Relaxed crystal structures

PbTe (Pm-3m), relaxed in r2SCAN+rVV10:
{"group": "Pm-3m", "cell": {"a": 3.96}, "sites": [["Pb", "1a", 0, 0, 0], ["Te", "1b", 0.5, 0.5, 0.5]]}

LiHg (Pm-3m), relaxed in r2SCAN+rVV10:
{"group": "Pm-3m", "cell": {"a": 3.268}, "sites": [["Li", "1a", 0, 0, 0], ["Hg", "1b", 0.5, 0.5, 0.5]]}

PdBe (Pm-3m), relaxed in r2SCAN+rVV10:
{"group": "Pm-3m", "cell": {"a": 2.805}, "sites": [["Pd", "1a", 0, 0, 0], ["Be", "1b", 0.5, 0.5, 0.5]]}

PdAl (Pm-3m), relaxed in r2SCAN+rVV10:
{"group": "Pm-3m", "cell": {"a": 3.043}, "sites": [["Pd", "1a", 0, 0, 0], ["Al", "1b", 0.5, 0.5, 0.5]]}

MgTl (Pm-3m), relaxed in r2SCAN+rVV10:
{"group": "Pm-3m", "cell": {"a": 3.609}, "sites": [["Mg", "1a", 0, 0, 0], ["Tl", "1b", 0.5, 0.5, 0.5]]}

LiPb (Pm-3m), relaxed in r2SCAN+rVV10:
{"group": "Pm-3m", "cell": {"a": 3.52}, "sites": [["Li", "1a", 0, 0, 0], ["Pb", "1b", 0.5, 0.5, 0.5]]}

LiPb (R-3m), relaxed in r2SCAN+rVV10:
{"group": "R-3m", "cell": {"a": 4.973, "c": 12.294}, "sites": [["Li", "3a", 0, 0, 0], ["Li", "3b", 0, 0, 0.5], ["Pb", "6c", 0, 0, 0.2417]]}

LiSn (Pm-3m), relaxed in r2SCAN+rVV10:
{"group": "Pm-3m", "cell": {"a": 3.407}, "sites": [["Li", "1a", 0, 0, 0], ["Sn", "1b", 0.5, 0.5, 0.5]]}
